Relaxed structures from a DFT study of interstitial H in a stack of amorphous Al2O3 between Mo(110) electrodes with 6.2 more O per nm²

They can include metastable forms and reference structures, such as a clean host or a free molecule. Learned potentials proposed many of the starting structures, and made any amorphous part.

A periodic cell (Al66HMo80O113), relaxed in r2SCAN:
260
Lattice="10.3305 0 0 -0.961 10.8722 0 -0.2995 -0.2662 28.168" pbc="T T T"
Mo 1.616 2.456 0.006
Mo 9.381 2.974 0.023
Mo 6.507 3.825 0.003
Mo 8.807 5.829 0.033
Mo 6.899 1.121 0.112
Mo 4.26 1.679 0.095
Mo 1.065 5.28 0.101
Mo 3.434 9.938 0.058
Mo 0.83 10.608 0.086
Mo 3.587 7.249 0.184
Mo -0.442 9.574 2.126
Mo 7.275 10.178 2.133
Mo 2.946 0.723 2.196
Mo 0.3 1.403 2.248
Mo 7.951 2.027 2.215
Mo 5.329 2.737 2.233
Mo 2.679 3.454 2.163
Mo 7.699 4.798 2.186
Mo 5.076 5.455 2.247
Mo 2.435 6.153 2.222
Mo -0.214 6.889 2.228
Mo 7.461 7.529 2.174
Mo 4.848 8.18 2.2
Mo 4.631 10.834 2.249
Mo 0.01 4.088 2.254
Mo 2.164 8.885 2.274
Mo 9.414 0.376 4.419
Mo 4.109 1.778 4.377
Mo 1.488 2.416 4.448
Mo 3.895 4.461 4.439
Mo 6.3 6.493 4.416
Mo 1.001 7.866 4.42
Mo 8.679 8.555 4.436
Mo 6.827 1.049 4.462
Mo 9.173 3.125 4.457
Mo 6.55 3.749 4.459
Mo 1.236 5.165 4.452
Mo 8.921 5.822 4.471
Mo 3.647 7.184 4.459
Mo 6.055 9.22 4.469
Mo 3.43 9.88 4.463
Mo 0.763 10.567 4.451
H 4.656 1.101 5.997
Mo 2.688 3.423 6.649
Mo 5.067 5.433 6.633
Mo 7.495 7.55 6.63
Mo -0.438 9.577 6.622
Mo 2.95 0.67 6.737
Mo 0.293 1.415 6.664
Mo 7.993 2.02 6.723
Mo 5.396 2.714 6.702
Mo 0.031 4.108 6.706
Mo 7.71 4.794 6.689
Mo 2.436 6.127 6.661
Mo -0.228 6.854 6.717
Mo 4.872 8.11 6.715
Mo 2.22 8.834 6.726
Mo 7.266 10.229 6.748
Mo 4.731 10.732 6.886
Mo 8.826 5.964 8.769
Mo 6.146 6.213 8.799
Mo 0.979 7.979 8.812
Mo 9.692 0.497 8.876
Mo 4.216 1.616 8.881
Mo 1.589 2.374 8.903
Mo 9.225 3.321 8.909
Mo 6.658 3.59 8.948
Mo 3.944 4.254 8.857
Mo 1.344 5.125 8.861
Mo 8.743 8.772 8.909
Mo 0.902 10.547 8.903
Mo 6.045 8.792 8.959
Mo 3.548 9.691 9
Mo 3.572 7.087 9.072
Mo 6.886 1.126 9.184
O -0.301 4.999 10.137
O 7.509 7.384 10.055
O 7.166 10.3 10.139
O 2.627 1.138 10.242
O 1.728 6.671 10.241
O 5.021 0.348 10.292
O -0.039 2.169 10.287
O 2.318 3.86 10.262
O 4.595 5.69 10.264
O 4.554 8.482 10.547
O 6.531 4.196 10.974
Al 0.235 6.524 11.381
O 7.297 1.452 11.478
Al 3.713 0.368 11.621
Al 2.744 3.229 11.826
Al 5.285 5.141 11.847
Al 7.593 7.237 11.828
Al 8.176 -0.042 11.886
Al -0.076 2.162 12.062
Al 7.309 3.073 12.075
O 0.442 8.198 12.103
O 4.01 2.053 12.187
O 8.926 6.196 12.156
O 9.885 0.438 12.255
O 5.921 6.775 12.316
O 8.012 8.905 12.318
Al 4.615 8.136 12.409
O 1.298 10.461 12.385
O 9.001 3.347 12.547
Al -0.391 9.788 12.484
O 3.674 4.586 12.642
O 3.689 9.907 12.637
O 0.89 5.487 12.7
O 3.072 7.3 12.729
Al 2.011 8.818 12.823
O 1.412 2.724 12.895
O 6.073 3.805 13.322
Al 9.565 4.893 13.366
Al 2.483 5.764 13.395
O 6.576 10.53 13.584
Al 4.687 2.652 13.698
Al 7.763 9.304 14.071
Al 4.779 10.438 14.089
O 5.069 8.57 14.162
O 5.616 1.342 14.315
O -0.823 9.606 14.285
O 8.149 5.346 14.416
O 1.732 8.629 14.541
Al 1.73 3.202 14.76
O 0.07 4.071 14.805
O 3.373 2.468 14.884
Al 6.771 4.319 14.924
O 2.253 5.072 15.022
O 7.415 7.93 15.06
O 7.986 3.037 15.433
O -0.186 6.94 15.427
Al 0.164 8.713 15.482
Al 8.408 6.577 15.599
O 3.695 10.465 15.583
O 5.892 5.839 15.652
Al 5.623 7.697 15.658
Al 2.835 9.008 15.868
Al 4.68 1.453 15.976
O 5.556 3.373 16.09
Al 0.806 5.571 16.104
O 0.955 2.304 16.217
Al 9.601 3.162 16.25
O 3.9 7.698 16.344
O 1.376 9.287 16.807
Al 7.107 2.621 16.92
O 6.338 9.108 17.009
O 9.221 9.12 16.996
O 6.166 1.116 17.092
O -0.441 4.708 17.153
Al 5.571 4.946 17.228
O 8.101 6.649 17.323
O 1.713 6.398 17.434
O 3.477 1.366 17.469
O 8.766 2.121 17.591
Al 1.743 1.709 17.662
Al 7.791 8.348 17.68
O 7.119 4.226 17.801
Al 3.564 6.691 17.77
O 3.86 4.811 17.908
Al 5.698 10.493 17.909
Al 0.216 9.572 18.027
O 5.424 6.631 18.106
Al 8.677 5.238 18.491
O 1.148 0.331 18.617
O 4.188 9.908 18.593
Al 4.164 0.488 18.849
O 1.679 2.98 18.926
Al 1.122 6.82 19.067
Al 2.966 4.16 19.246
O 7.564 0.322 19.3
Al 8.484 1.941 19.325
O 2.955 7.579 19.268
O 0.322 8.547 19.433
O -0.529 6.362 19.491
O 7.576 8.2 19.479
Al 6.268 6.858 19.623
O 9.258 3.782 19.704
O 7.453 5.646 19.903
O 2.167 10.346 19.893
O 5.108 1.351 19.979
O 2.043 5.479 20.028
Al 0.443 3.056 20.192
Al 3.381 9.096 20.157
O -0.349 1.427 20.329
O 7.159 2.731 20.288
Al 9.174 7.871 20.379
Al 1.494 -0.126 20.459
O 3.798 3.509 20.654
Al 6.48 0.393 20.794
O 4.924 6.636 20.75
Al 7.737 4.293 20.939
Al 5.451 2.799 21.041
Al 3.152 6.546 20.965
O 4.752 9.646 21.161
O -0.844 9.814 21.28
O 2.602 8.094 21.676
Al 9.498 0.482 21.839
O 1.997 0.817 21.82
O 1.101 3.542 21.795
O 6.104 4.381 21.863
O 6.922 10.563 21.928
O 6.034 1.525 22.212
Al 2.888 3.791 22.211
O 9.063 7.529 22.176
O 8.867 4.707 22.282
O 8.915 2.111 22.45
O 3.439 5.482 22.409
Al 5.31 5.909 22.424
Al 5.87 9.194 22.462
O 6.256 7.486 22.679
Al -0.363 3.461 22.828
Al -0.995 9.149 23.123
Al 3.001 0.881 23.212
Al 7.376 1.938 23.227
O 3.666 2.578 23.225
Al 8.915 6.137 23.283
Al 2.205 8.533 23.335
O -0.126 0.122 23.479
O 2.834 10.167 23.659
O 0.506 8.563 23.863
O 5.353 9.231 24.173
O 7.1 3.31 24.299
O 0.027 5.784 24.277
O 5.141 5.883 24.316
O 7.924 8.986 24.322
O 0.146 3.017 24.41
O 7.602 6.139 24.438
O 7.392 0.854 24.608
O 2.509 7.298 24.594
Al 6.603 7.694 24.554
Al 0.479 1.252 24.744
O 2.208 1.302 24.76
O 2.56 4.322 24.861
Al 3.489 5.86 25.041
Al 4.124 10.265 24.95
Al 6.45 4.802 25.053
Al 3.536 2.671 25.161
Al 0.687 7.264 25.203
Al 7.526 10.502 25.24
O 4.846 1.134 25.281
Al 0.82 4.456 25.351
Al 6.301 2.146 25.48
O 5.124 3.568 25.726
O 9.908 0.419 25.995
O 1.188 5.979 26.449
O 6.58 7.749 26.445
O -0.374 8.089 26.452
O 4.124 9.441 26.496
O 0.332 3.499 26.849
O 7.021 5.001 26.806
O 4.058 5.899 26.755
O 7.298 2.321 26.937
O 6.753 10.418 26.902
O 2.964 2.652 26.951
Mo 8.374 7.941 27.879
Mo 5.874 6.377 27.966
Mo 5.671 8.94 27.974
Mo 9.364 0.271 28.075
Mo 3.79 4.262 28.162
Mo 0.683 7.544 28.161

A periodic cell (Al66HMo80O113), relaxed in r2SCAN:
260
Lattice="10.3305 0 0 -0.961 10.8722 0 -0.2995 -0.2662 28.168" pbc="T T T"
Mo 1.62 2.455 0.003
Mo 9.385 2.971 0.024
Mo 6.512 3.82 0.008
Mo 4.095 4.521 0.001
Mo 8.807 5.822 0.034
Mo 6.91 1.114 0.115
Mo 4.27 1.679 0.089
Mo 1.074 5.272 0.107
Mo 3.443 9.922 0.051
Mo 0.838 10.601 0.082
Mo 3.588 7.241 0.189
Mo 2.948 0.728 2.139
Mo -0.443 9.563 2.124
Mo 7.283 10.17 2.134
Mo 7.959 2.021 2.218
Mo 5.333 2.727 2.249
Mo 2.689 3.448 2.178
Mo 7.702 4.787 2.192
Mo 2.44 6.142 2.229
Mo -0.215 6.877 2.234
Mo 7.466 7.519 2.177
Mo 4.854 8.166 2.197
Mo 4.648 10.823 2.241
Mo 0.301 1.398 2.25
Mo 0.015 4.084 2.252
Mo 5.082 5.444 2.253
Mo 2.16 8.862 2.274
H 3.297 0.267 3.884
Mo 9.405 0.37 4.424
Mo 6.303 6.485 4.422
Mo 1.005 7.852 4.424
Mo 8.676 8.544 4.442
Mo 6.82 1.042 4.474
Mo 4.183 1.768 4.491
Mo 1.492 2.419 4.452
Mo 9.179 3.113 4.461
Mo 6.558 3.743 4.468
Mo 3.902 4.448 4.451
Mo 1.242 5.153 4.463
Mo 8.926 5.815 4.473
Mo 3.652 7.163 4.462
Mo 6.065 9.208 4.464
Mo 3.48 9.829 4.493
Mo 0.701 10.539 4.478
Mo 5.072 5.424 6.64
Mo 7.489 7.548 6.633
Mo -0.448 9.57 6.637
Mo 2.979 0.674 6.74
Mo 0.296 1.41 6.673
Mo 7.998 2.027 6.724
Mo 5.391 2.691 6.698
Mo 2.696 3.407 6.662
Mo 0.034 4.105 6.714
Mo 7.715 4.793 6.69
Mo 2.441 6.122 6.67
Mo -0.228 6.848 6.725
Mo 4.874 8.122 6.718
Mo 2.218 8.827 6.728
Mo 7.246 10.236 6.754
Mo 4.675 10.806 6.805
Mo 8.823 5.96 8.774
Mo 6.146 6.213 8.806
Mo 0.974 7.975 8.821
Mo 9.685 0.489 8.88
Mo 4.214 1.625 8.874
Mo 1.579 2.363 8.903
Mo 9.223 3.314 8.915
Mo 6.647 3.582 8.939
Mo 3.95 4.26 8.86
Mo 1.344 5.119 8.864
Mo 8.746 8.762 8.916
Mo 0.904 10.535 8.894
Mo 6.039 8.804 8.957
Mo 3.547 9.698 8.984
Mo 3.571 7.094 9.074
Mo 6.873 1.103 9.17
O -0.304 4.991 10.138
O 7.49 7.4 10.058
O 7.15 10.309 10.145
O 2.631 1.131 10.231
O 1.726 6.667 10.244
O 5.021 0.35 10.282
O -0.043 2.164 10.291
O 2.32 3.851 10.26
O 4.589 5.697 10.269
O 4.541 8.488 10.547
O 6.528 4.203 10.966
Al 0.231 6.529 11.381
O 7.289 1.461 11.481
Al 3.71 0.37 11.614
Al 2.739 3.235 11.83
Al 5.284 5.146 11.848
Al 7.59 7.244 11.83
Al 8.168 -0.029 11.889
Al -0.08 2.165 12.067
Al 7.307 3.082 12.07
O 0.44 8.2 12.108
O 4.006 2.057 12.18
O 8.92 6.198 12.151
O 9.88 0.442 12.258
O 5.918 6.781 12.317
O 8.016 8.909 12.321
Al 4.611 8.142 12.407
O 1.294 10.465 12.381
O 8.998 3.353 12.546
Al -0.396 9.79 12.484
O 3.67 4.591 12.643
O 3.686 9.914 12.635
O 0.886 5.491 12.699
O 3.068 7.305 12.729
Al 2.008 8.824 12.824
O 1.409 2.727 12.897
O 6.07 3.812 13.318
Al 9.563 4.897 13.365
Al 2.479 5.77 13.396
O 6.572 10.533 13.584
Al 4.685 2.654 13.693
Al 7.763 9.31 14.072
Al 4.776 10.443 14.089
O 5.064 8.575 14.161
O 5.615 1.348 14.313
O -0.824 9.612 14.287
O 8.147 5.351 14.414
O 1.731 8.634 14.542
Al 1.728 3.207 14.762
O 0.067 4.074 14.804
O 3.373 2.473 14.881
Al 6.769 4.323 14.922
O 2.25 5.077 15.022
O 7.413 7.934 15.058
O 7.985 3.042 15.432
O -0.187 6.944 15.425
Al 0.164 8.718 15.482
Al 8.406 6.582 15.598
O 3.694 10.472 15.582
O 5.89 5.843 15.65
Al 5.622 7.702 15.656
Al 2.835 9.014 15.868
Al 4.681 1.46 15.975
O 5.555 3.376 16.09
Al 0.805 5.577 16.105
O 0.955 2.308 16.218
Al 9.6 3.166 16.25
O 3.899 7.702 16.344
O 1.375 9.291 16.807
Al 7.107 2.626 16.919
O 6.338 9.111 17.007
O 9.22 9.123 16.996
O 6.166 1.12 17.09
O -0.441 4.713 17.152
Al 5.572 4.95 17.228
O 8.1 6.652 17.321
O 1.713 6.403 17.434
O 3.479 1.371 17.469
O 8.765 2.125 17.59
Al 1.744 1.712 17.662
Al 7.79 8.351 17.68
O 7.119 4.23 17.8
Al 3.565 6.696 17.77
O 3.86 4.816 17.907
Al 5.698 10.496 17.906
Al 0.215 9.575 18.026
O 5.425 6.635 18.105
Al 8.677 5.242 18.49
O 1.151 0.333 18.618
O 4.189 9.911 18.59
Al 4.166 0.491 18.848
O 1.679 2.983 18.926
Al 1.124 6.824 19.067
Al 2.967 4.163 19.246
O 7.564 0.325 19.298
Al 8.483 1.944 19.323
O 2.956 7.582 19.267
O 0.325 8.554 19.434
O -0.529 6.369 19.489
O 7.576 8.203 19.479
Al 6.269 6.861 19.622
O 9.259 3.786 19.703
O 7.454 5.648 19.903
O 2.173 10.348 19.894
O 5.11 1.353 19.979
O 2.043 5.482 20.028
Al 0.442 3.057 20.191
Al 3.385 9.097 20.155
O -0.353 1.429 20.327
O 7.16 2.735 20.286
Al 9.175 7.878 20.38
Al 1.498 -0.134 20.457
O 3.8 3.512 20.652
O 4.924 6.636 20.748
Al 6.482 0.394 20.793
Al 7.738 4.295 20.939
Al 5.452 2.801 21.042
Al 3.153 6.547 20.966
O 4.756 9.645 21.157
O -0.845 9.812 21.277
O 2.604 8.096 21.676
Al 9.501 0.482 21.836
O 1.992 0.815 21.818
O 1.102 3.542 21.794
O 6.106 4.383 21.865
O 6.924 10.565 21.928
O 6.037 1.526 22.212
Al 2.889 3.793 22.21
O 9.067 7.53 22.176
O 8.87 4.707 22.281
O 3.442 5.483 22.41
Al 5.312 5.911 22.421
O 8.919 2.109 22.452
Al 5.875 9.192 22.458
O 6.264 7.484 22.671
Al -0.361 3.462 22.828
Al -0.994 9.148 23.124
Al 2.997 0.881 23.209
Al 7.379 1.933 23.227
O 3.666 2.576 23.221
Al 8.918 6.138 23.282
Al 2.208 8.534 23.336
O -0.125 0.119 23.478
O 2.835 10.17 23.657
O 0.508 8.563 23.865
O 5.349 9.223 24.166
O 7.111 3.306 24.3
O 0.031 5.784 24.277
O 5.147 5.895 24.318
O 7.922 8.983 24.321
O 0.147 3.018 24.411
O 7.606 6.136 24.437
O 7.385 0.845 24.608
O 2.512 7.299 24.595
Al 6.598 7.686 24.552
Al 0.479 1.253 24.74
O 2.208 1.304 24.758
O 2.563 4.324 24.858
Al 4.128 10.268 24.945
Al 3.492 5.861 25.042
Al 6.454 4.799 25.05
Al 3.539 2.672 25.158
Al 0.69 7.264 25.204
Al 7.527 10.498 25.24
O 4.845 1.134 25.287
Al 0.822 4.456 25.352
Al 6.301 2.146 25.479
O 5.126 3.569 25.711
O 9.904 0.424 25.991
O 6.58 7.743 26.445
O 1.19 5.977 26.452
O -0.371 8.084 26.455
O 4.132 9.445 26.492
O 7.023 4.995 26.806
O 4.059 5.892 26.758
O 7.296 2.316 26.938
O 0.336 3.498 26.851
O 6.762 10.411 26.905
O 2.969 2.653 26.95
Mo 8.376 7.931 27.882
Mo 5.874 6.369 27.964
Mo 5.675 8.934 27.974
Mo 9.373 0.271 28.072
Mo 0.683 7.533 28.162
